Relaxed surfaces of Ni3Ga2Si4 (Immm)

Miller indices refer to the conventional cell with roughly a = 3.8 Å, b = 11.6 Å, c = 5.5 Å. A slab's termination, or an adsorbate's site, needn't be the most stable one. Unless it was free, the lattice is the bulk crystal's, which may come from another functional.

A (031) slab (8 Ga, 12 Ni and 16 Si atoms), relaxed in r2SCAN:
36
Lattice="3.8369 0 0 1.9184 10.0258 0 0 0 25.0391" pbc="T T F"
Ga 1.921 3.312 7.058
Si 3.837 0.025 7.156
Si 3.839 6.718 7.163
Ni 1.922 7.866 7.752
Ni 1.919 1.057 7.874
Ni 3.84 4.454 7.874
Si 3.838 2.207 8.531
Ga 1.921 5.606 8.586
Si 3.84 8.906 8.578
Si 1.918 1.122 10.157
Si 3.838 4.473 10.188
Ga 1.918 7.784 10.158
Ni 3.837 2.279 10.86
Ni 1.92 5.516 11.05
Ni 3.838 8.92 10.966
Ga 3.839 0.031 11.748
Si 1.919 3.322 11.707
Si 3.838 6.675 11.702
Ga 3.835 2.207 13.291
Si 1.917 5.589 13.337
Si 3.836 8.942 13.332
Ni 3.836 6.748 13.989
Ni 1.917 3.344 14.073
Ni 1.918 9.985 14.179
Si 1.919 1.116 14.882
Ga 3.837 4.48 14.882
Si 1.918 7.791 14.851
Si 3.836 0.031 16.508
Si 1.915 3.358 16.461
Ga 3.834 6.658 16.453
Ni 1.917 1.181 17.165
Ni 1.916 7.81 17.165
Ni 3.834 4.398 17.287
Si 3.836 2.213 17.883
Si 1.916 5.546 17.876
Ga 3.835 8.952 17.981

A (010) slab (6 Ga, 9 Ni and 12 Si atoms), relaxed in r2SCAN with the first 9 atoms held:
27
Lattice="3.8369 0 0 0 5.4586 0 0 0 29.4133" pbc="T T F"
Si 1.918 1.35 12.776
Si 1.918 4.109 12.776
Ni 0 0 12.881
Ni 1.918 2.729 14.608
Si 0 1.379 14.714
Si 0 4.079 14.714
Ni 0 0 16.638
Ga 1.918 1.394 16.638
Ga 1.918 4.065 16.638
Si 0 1.309 6.985
Ni 1.918 2.729 7.04
Si 0 4.149 6.985
Ni 0 0 8.885
Si 1.918 1.358 8.867
Si 1.918 4.1 8.867
Ni 1.918 2.729 10.821
Ga 0 1.338 10.863
Ga 0 4.12 10.863
Si 0 1.399 18.558
Si 0 4.059 18.558
Ni 1.918 2.729 18.664
Ni 0 0 20.346
Si 1.918 1.312 20.5
Si 1.918 4.146 20.5
Ni 1.918 2.729 22.265
Ga 0 1.298 22.526
Ga 0 4.161 22.526

A (101) slab (8 Ga, 12 Ni and 16 Si atoms), relaxed in r2SCAN:
36
Lattice="6.6786 0 0 -3.3458 5.7801 0 0 0 24.9833" pbc="T T F"
Ga 3.293 5.711 7.017
Si 3.31 1.891 7.157
Si -0.021 3.812 7.157
Ni 1.08 1.873 7.734
Ni 4.356 0.006 7.85
Ni -2.177 3.773 7.85
Si 5.547 1.869 8.545
Ga 2.207 3.827 8.529
Si -1.161 5.737 8.545
Ga 1.075 1.864 10.124
Si 4.426 3.84 10.15
Si 1.106 5.754 10.15
Ni 5.459 1.947 10.933
Ni 2.198 3.811 10.948
Ni -1.05 5.7 10.933
Si 3.304 1.882 11.711
Si -0.027 3.803 11.711
Ga 3.325 5.766 11.669
Si 5.552 1.895 13.272
Ga 2.186 3.791 13.314
Si -1.141 5.754 13.272
Ni 3.313 5.746 14.035
Ni 3.397 1.83 14.051
Ni -0.118 3.857 14.051
Si 4.404 3.803 14.833
Si 1.085 5.717 14.833
Ga 1.103 1.913 14.859
Si 3.309 1.908 16.438
Si -0.007 3.82 16.438
Ga 3.304 5.73 16.454
Ni 4.354 0.004 17.133
Ni -2.178 3.771 17.133
Ni 1.098 1.904 17.249
Si 5.546 1.886 17.826
Si -1.147 5.745 17.826
Ga 2.218 3.846 17.966

A (100) slab (12 Ga, 18 Ni and 24 Si atoms), relaxed in r2SCAN:
54
Lattice="5.4586 0 0 0 11.5714 0 0 0 23.5722" pbc="T T F"
Ga 1.296 5.786 6.848
Ga 4.163 5.786 6.848
Ni 0 0 6.944
Si 1.507 1.876 7.025
Si 3.952 1.876 7.025
Ni 0 3.653 7.03
Ni 0 7.919 7.03
Si 1.507 9.696 7.025
Si 3.952 9.696 7.025
Si 1.373 3.832 8.834
Si 4.085 3.832 8.834
Ni 2.729 5.786 8.765
Si 1.373 7.739 8.834
Si 4.085 7.739 8.834
Ga 1.366 0 8.909
Ga 4.093 0 8.909
Ni 2.729 2.004 9.065
Ni 2.729 9.567 9.065
Ni 0 3.762 10.748
Ga 1.341 5.786 10.73
Ga 4.118 5.786 10.73
Ni 0 7.809 10.748
Ni 0 0 10.903
Si 1.361 1.919 10.903
Si 4.098 1.919 10.903
Si 1.361 9.652 10.903
Si 4.098 9.652 10.903
Si 1.369 3.866 12.669
Si 4.09 3.866 12.669
Ni 2.729 5.786 12.669
Si 1.369 7.705 12.669
Si 4.09 7.705 12.669
Ga 1.388 0 12.842
Ga 4.07 0 12.842
Ni 2.729 2.023 12.825
Ni 2.729 9.548 12.825
Ni 0 3.782 14.507
Ni 0 7.79 14.507
Si 1.356 1.954 14.738
Si 4.103 1.954 14.738
Ga 1.363 5.786 14.664
Ga 4.095 5.786 14.664
Si 1.356 9.618 14.738
Si 4.103 9.618 14.738
Ni 0 0 14.807
Ni 2.729 2.133 16.542
Si 1.223 3.91 16.547
Si 4.236 3.91 16.547
Si 1.223 7.661 16.547
Si 4.236 7.661 16.547
Ni 2.729 9.438 16.542
Ni 2.729 5.786 16.628
Ga 1.433 0 16.724
Ga 4.025 0 16.724

A (051) slab (10 Ga, 15 Ni and 20 Si atoms), relaxed in r2SCAN with the first 18 atoms held:
45
Lattice="3.8369 0 0 1.9184 14.8223 0 0 0 24.9987" pbc="T T F"
Ga 3.837 3.488 10.528
Si 1.918 9.278 10.894
Ni 1.918 4.771 11.072
Si 1.918 0.264 11.251
Ga 3.837 6.055 11.617
Ni 3.837 1.466 11.875
Si 1.918 11.818 11.97
Si 1.918 2.75 12.305
Ni 3.837 13.102 12.4
Ga 3.837 8.513 12.659
Si 1.918 14.303 13.024
Ni 1.918 9.797 13.203
Si 1.918 5.29 13.382
Ga 3.837 11.08 13.747
Ni 3.837 6.492 14.006
Si 3.837 2.021 14.101
Si 1.918 7.776 14.436
Ni 1.918 3.305 14.531
Si 3.838 5.194 7.197
Ni 1.92 6.409 7.67
Si 1.92 1.848 7.811
Ni 3.838 3.132 8.149
Si 3.838 7.668 8.081
Ga 1.92 13.279 8.426
Si 1.92 4.348 8.721
Ni 3.838 14.585 8.985
Si 3.838 10.026 9.096
Ga 3.838 1.057 9.443
Ni 1.919 11.212 9.69
Si 1.919 6.829 9.864
Si 3.838 12.511 10.137
Ni 3.837 8.065 10.35
Ga 3.837 13.556 14.814
Si 3.837 4.452 15.123
Ni 3.836 0.021 15.296
Si 1.918 10.336 15.523
Ga 1.918 1.264 16.013
Ni 3.837 11.535 16.138
Si 3.838 7.105 16.248
Si 1.918 12.769 16.458
Ni 1.919 8.35 16.656
Ga 1.92 3.642 17.004
Si 3.837 9.514 17.151
Ni 3.837 5.053 17.294
Ga 1.919 6.299 17.882

A (132) slab (12 Ga, 18 Ni and 24 Si atoms), relaxed in r2SCAN:
54
Lattice="6.6786 0 0 0.0264 9.4171 0 0 0 23.714" pbc="T T F"
Ga 2.337 0.655 6.877
Ga 2.15 5.548 6.905
Ni 6.576 0.042 7.027
Si 6.56 2.408 7.033
Ni 2.251 3.061 7.022
Si 4.487 3.84 7.022
Ni 4.51 6.249 7.101
Si 0.027 7.053 7.07
Si 4.455 8.592 7.078
Si 5.572 0.819 8.917
Si 3.331 2.338 8.92
Ga 1.093 3.864 8.915
Si 5.581 5.479 8.933
Si 3.344 7.081 8.895
Ga 1.168 8.63 8.88
Ni 5.462 3.155 9.026
Ni 1.135 6.244 9.029
Ni 3.431 0.005 9.066
Ni 4.379 6.287 10.801
Ni 0.034 9.404 10.838
Si 2.23 0.788 10.884
Ga 0.02 2.369 10.909
Ni 2.318 3.128 10.918
Si 4.456 3.942 10.931
Si 2.233 5.463 10.923
Ga 6.686 7.039 10.933
Si 4.479 8.621 10.93
Ni 3.259 0.002 12.796
Ga 5.557 0.761 12.805
Si 3.347 2.341 12.83
Si 1.124 3.926 12.784
Ga 5.596 5.508 12.781
Si 3.37 7.083 12.791
Si 1.147 8.605 12.783
Ni 5.569 3.143 12.876
Ni 1.224 6.259 12.913
Ni 2.145 3.124 14.648
Ni 4.468 6.303 14.685
Ni 0.141 9.391 14.688
Si 2.245 0.792 14.794
Si 6.683 2.31 14.797
Ga 4.435 3.917 14.834
Si 2.259 5.465 14.819
Si 0.022 7.067 14.781
Ga 4.51 8.683 14.799
Si 1.148 3.954 16.636
Si 5.576 5.494 16.644
Ni 1.093 6.298 16.613
Ni 3.325 0.069 16.692
Si 5.695 0.722 16.681
Ni 5.679 3.087 16.687
Si 1.116 8.706 16.692
Ga 3.239 2.475 16.837
Ga 3.453 6.999 16.809
